Relaxed structures from a DFT study of OH adsorbed on Ir(111) precovered with 13.6 F per nm²

They can include metastable forms and reference structures, such as a clean host or a free molecule. Learned potentials proposed many of the starting structures, and made any amorphous part.

A slab (F14HIr96O), relaxed in rev-vdW-DF2 with the first 64 atoms held:
112
Lattice="10.9144 0 0 -5.4572 9.4522 0 0 0 27.5" pbc="T T F"
Ir 1.364 0.788 6
Ir 4.093 0.788 6
Ir 6.822 0.788 6
Ir 9.55 0.788 6
Ir 0 3.151 6
Ir 2.729 3.151 6
Ir 5.457 3.151 6
Ir 8.186 3.151 6
Ir -1.364 5.514 6
Ir 1.364 5.514 6
Ir 4.093 5.514 6
Ir 6.822 5.514 6
Ir -2.729 7.877 6
Ir 0 7.877 6
Ir 2.729 7.877 6
Ir 5.457 7.877 6
Ir 0 0 8.228
Ir 2.729 0 8.228
Ir 5.457 0 8.228
Ir 8.186 0 8.228
Ir -1.364 2.363 8.228
Ir 1.364 2.363 8.228
Ir 4.093 2.363 8.228
Ir 6.822 2.363 8.228
Ir -2.729 4.726 8.228
Ir 0 4.726 8.228
Ir 2.729 4.726 8.228
Ir 5.457 4.726 8.228
Ir -4.093 7.089 8.228
Ir -1.364 7.089 8.228
Ir 1.364 7.089 8.228
Ir 4.093 7.089 8.228
Ir 0 1.575 10.456
Ir 2.729 1.575 10.456
Ir 5.457 1.575 10.456
Ir 8.186 1.575 10.456
Ir -1.364 3.938 10.456
Ir 1.364 3.938 10.456
Ir 4.093 3.938 10.456
Ir 6.822 3.938 10.456
Ir -2.729 6.301 10.456
Ir 0 6.301 10.456
Ir 2.729 6.301 10.456
Ir 5.457 6.301 10.456
Ir -4.093 8.665 10.456
Ir -1.364 8.665 10.456
Ir 1.364 8.665 10.456
Ir 4.093 8.665 10.456
Ir 1.364 0.788 12.684
Ir 4.093 0.788 12.684
Ir 6.822 0.788 12.684
Ir 9.55 0.788 12.684
Ir 0 3.151 12.684
Ir 2.729 3.151 12.684
Ir 5.457 3.151 12.684
Ir 8.186 3.151 12.684
Ir -1.364 5.514 12.684
Ir 1.364 5.514 12.684
Ir 4.093 5.514 12.684
Ir 6.822 5.514 12.684
Ir -2.729 7.877 12.684
Ir 0 7.877 12.684
Ir 2.729 7.877 12.684
Ir 5.457 7.877 12.684
Ir 8.181 0.004 14.946
Ir -1.355 2.35 14.938
Ir 1.375 2.357 14.944
Ir 4.102 2.362 14.946
Ir 6.823 2.363 14.947
Ir -2.703 4.711 14.882
Ir 0.017 4.724 14.938
Ir 2.732 4.725 14.943
Ir 5.457 4.725 14.921
Ir -4.092 7.09 14.921
Ir -1.364 7.088 14.948
Ir 1.359 7.091 14.946
Ir 4.078 7.098 14.927
Ir -5.455 9.45 14.943
Ir -2.723 9.445 14.946
Ir 5.457 0 14.953
Ir 5.422 6.322 17.049
Ir 0.015 1.558 17.088
Ir 2.746 1.565 17.093
Ir 5.475 1.597 17.101
Ir 8.185 1.59 17.098
Ir -1.323 3.915 17.071
Ir 1.386 3.934 17.088
Ir 4.124 3.94 17.095
Ir 6.862 3.977 17.098
Ir -2.742 6.247 17.098
Ir -0.013 6.294 17.098
Ir 2.725 6.302 17.09
Ir -4.079 8.637 17.095
Ir -1.374 8.638 17.101
Ir 1.361 8.666 17.098
Ir 4.091 8.667 17.09
O 7.512 5.115 18.721
F 0.03 1.547 18.977
F 2.75 1.563 18.983
F 5.491 1.605 18.997
F 8.185 1.611 18.994
F -1.252 3.873 18.965
F 1.404 3.927 18.977
F 4.16 3.95 18.994
F -0.031 6.284 18.994
F 2.718 6.3 18.981
F 5.396 6.336 19.005
F -4.07 8.601 18.994
F -1.374 8.62 18.997
F 1.364 8.665 18.988
F 4.089 8.675 18.981
H 6.726 5.568 19.173

A slab (F14HIr96O), relaxed in rev-vdW-DF2 with the first 64 atoms held:
112
Lattice="10.9144 0 0 -5.4572 9.4522 0 0 0 27.5" pbc="T T F"
Ir 1.364 0.788 6
Ir 4.093 0.788 6
Ir 6.822 0.788 6
Ir 9.55 0.788 6
Ir 0 3.151 6
Ir 2.729 3.151 6
Ir 5.457 3.151 6
Ir 8.186 3.151 6
Ir -1.364 5.514 6
Ir 1.364 5.514 6
Ir 4.093 5.514 6
Ir 6.822 5.514 6
Ir -2.729 7.877 6
Ir 0 7.877 6
Ir 2.729 7.877 6
Ir 5.457 7.877 6
Ir 0 0 8.228
Ir 2.729 0 8.228
Ir 5.457 0 8.228
Ir 8.186 0 8.228
Ir -1.364 2.363 8.228
Ir 1.364 2.363 8.228
Ir 4.093 2.363 8.228
Ir 6.822 2.363 8.228
Ir -2.729 4.726 8.228
Ir 0 4.726 8.228
Ir 2.729 4.726 8.228
Ir 5.457 4.726 8.228
Ir -4.093 7.089 8.228
Ir -1.364 7.089 8.228
Ir 1.364 7.089 8.228
Ir 4.093 7.089 8.228
Ir 0 1.575 10.456
Ir 2.729 1.575 10.456
Ir 5.457 1.575 10.456
Ir 8.186 1.575 10.456
Ir -1.364 3.938 10.456
Ir 1.364 3.938 10.456
Ir 4.093 3.938 10.456
Ir 6.822 3.938 10.456
Ir -2.729 6.301 10.456
Ir 0 6.301 10.456
Ir 2.729 6.301 10.456
Ir 5.457 6.301 10.456
Ir -4.093 8.665 10.456
Ir -1.364 8.665 10.456
Ir 1.364 8.665 10.456
Ir 4.093 8.665 10.456
Ir 1.364 0.788 12.684
Ir 4.093 0.788 12.684
Ir 6.822 0.788 12.684
Ir 9.55 0.788 12.684
Ir 0 3.151 12.684
Ir 2.729 3.151 12.684
Ir 5.457 3.151 12.684
Ir 8.186 3.151 12.684
Ir -1.364 5.514 12.684
Ir 1.364 5.514 12.684
Ir 4.093 5.514 12.684
Ir 6.822 5.514 12.684
Ir -2.729 7.877 12.684
Ir 0 7.877 12.684
Ir 2.729 7.877 12.684
Ir 5.457 7.877 12.684
Ir 5.45 0.002 14.91
Ir 8.207 0.005 14.913
Ir -1.355 2.363 14.944
Ir 1.371 2.356 14.947
Ir 4.096 2.363 14.942
Ir 6.829 2.36 14.939
Ir -2.724 4.723 14.944
Ir 0.002 4.718 14.941
Ir 2.741 4.721 14.941
Ir 5.462 4.724 14.946
Ir -4.087 7.087 14.947
Ir -1.358 7.085 14.938
Ir 1.379 7.064 14.917
Ir 4.101 7.085 14.937
Ir -5.447 9.447 14.947
Ir -2.729 9.448 14.944
Ir 1.371 8.66 17.034
Ir 0.008 1.57 17.098
Ir 2.74 1.569 17.094
Ir 5.476 1.552 17.087
Ir 8.186 1.553 17.092
Ir -1.354 3.933 17.092
Ir 1.372 3.934 17.091
Ir 4.105 3.93 17.093
Ir 6.829 3.929 17.092
Ir -2.717 6.298 17.092
Ir 0.013 6.311 17.09
Ir 2.711 6.307 17.118
Ir 5.46 6.298 17.093
Ir -4.085 8.659 17.095
Ir -1.334 8.659 17.088
Ir 4.077 8.658 17.091
F 5.492 1.524 18.986
F 8.173 1.521 18.99
F 0.012 1.571 18.988
F 2.747 1.567 18.984
F -1.351 3.932 18.983
F 4.107 3.93 18.992
F 6.834 3.925 18.982
F 1.399 3.974 19.016
F -2.712 6.297 18.982
F 0.034 6.335 18.998
O 2.702 6.331 19.012
F 5.463 6.297 18.984
F -4.081 8.657 18.984
F -1.304 8.659 18.986
F 4.06 8.661 18.989
H 2.259 5.522 19.392

A slab (F14HIr96O), relaxed in rev-vdW-DF2 with the first 64 atoms held:
112
Lattice="10.9144 0 0 -5.4572 9.4522 0 0 0 27.5" pbc="T T F"
Ir 1.364 0.788 6
Ir 4.093 0.788 6
Ir 6.822 0.788 6
Ir 9.55 0.788 6
Ir 0 3.151 6
Ir 2.729 3.151 6
Ir 5.457 3.151 6
Ir 8.186 3.151 6
Ir -1.364 5.514 6
Ir 1.364 5.514 6
Ir 4.093 5.514 6
Ir 6.822 5.514 6
Ir -2.729 7.877 6
Ir 0 7.877 6
Ir 2.729 7.877 6
Ir 5.457 7.877 6
Ir 0 0 8.228
Ir 2.729 0 8.228
Ir 5.457 0 8.228
Ir 8.186 0 8.228
Ir -1.364 2.363 8.228
Ir 1.364 2.363 8.228
Ir 4.093 2.363 8.228
Ir 6.822 2.363 8.228
Ir -2.729 4.726 8.228
Ir 0 4.726 8.228
Ir 2.729 4.726 8.228
Ir 5.457 4.726 8.228
Ir -4.093 7.089 8.228
Ir -1.364 7.089 8.228
Ir 1.364 7.089 8.228
Ir 4.093 7.089 8.228
Ir 0 1.575 10.456
Ir 2.729 1.575 10.456
Ir 5.457 1.575 10.456
Ir 8.186 1.575 10.456
Ir -1.364 3.938 10.456
Ir 1.364 3.938 10.456
Ir 4.093 3.938 10.456
Ir 6.822 3.938 10.456
Ir -2.729 6.301 10.456
Ir 0 6.301 10.456
Ir 2.729 6.301 10.456
Ir 5.457 6.301 10.456
Ir -4.093 8.665 10.456
Ir -1.364 8.665 10.456
Ir 1.364 8.665 10.456
Ir 4.093 8.665 10.456
Ir 1.364 0.788 12.684
Ir 4.093 0.788 12.684
Ir 6.822 0.788 12.684
Ir 9.55 0.788 12.684
Ir 0 3.151 12.684
Ir 2.729 3.151 12.684
Ir 5.457 3.151 12.684
Ir 8.186 3.151 12.684
Ir -1.364 5.514 12.684
Ir 1.364 5.514 12.684
Ir 4.093 5.514 12.684
Ir 6.822 5.514 12.684
Ir -2.729 7.877 12.684
Ir 0 7.877 12.684
Ir 2.729 7.877 12.684
Ir 5.457 7.877 12.684
Ir 2.734 0.002 14.946
Ir 8.193 0.001 14.944
Ir -1.359 2.357 14.942
Ir 1.377 2.356 14.944
Ir 4.105 2.355 14.948
Ir 6.826 2.355 14.942
Ir -2.72 4.722 14.938
Ir 0.006 4.705 14.912
Ir 2.735 4.72 14.937
Ir 5.463 4.726 14.943
Ir -4.091 7.085 14.944
Ir -1.372 7.096 14.912
Ir 1.385 7.095 14.913
Ir 4.104 7.086 14.944
Ir -5.45 9.449 14.948
Ir 0.008 9.45 14.938
Ir 0.008 6.298 17.032
Ir 0.009 1.574 17.094
Ir 2.737 1.569 17.097
Ir 5.466 1.581 17.125
Ir 8.2 1.569 17.092
Ir -1.347 3.95 17.092
Ir 4.095 3.94 17.087
Ir 6.834 3.938 17.087
Ir 1.361 3.953 17.088
Ir -2.698 6.294 17.09
Ir 2.716 6.298 17.088
Ir 5.467 6.296 17.094
Ir -1.342 8.642 17.091
Ir 1.365 8.643 17.095
Ir -4.079 8.656 17.094
Ir 4.099 8.658 17.096
F 0.014 1.574 18.984
F 2.738 1.569 18.987
O 5.477 1.575 19.011
F 8.201 1.568 18.991
F 4.099 3.937 18.988
F 6.817 3.9 19.013
F -1.327 3.973 18.99
F 1.35 3.975 18.986
F -2.671 6.29 18.989
F 2.692 6.295 18.986
F 5.47 6.292 18.984
F -1.328 8.61 18.989
F 1.356 8.611 18.993
F -4.074 8.653 18.984
F 4.103 8.654 18.985
H 5.909 2.388 19.395
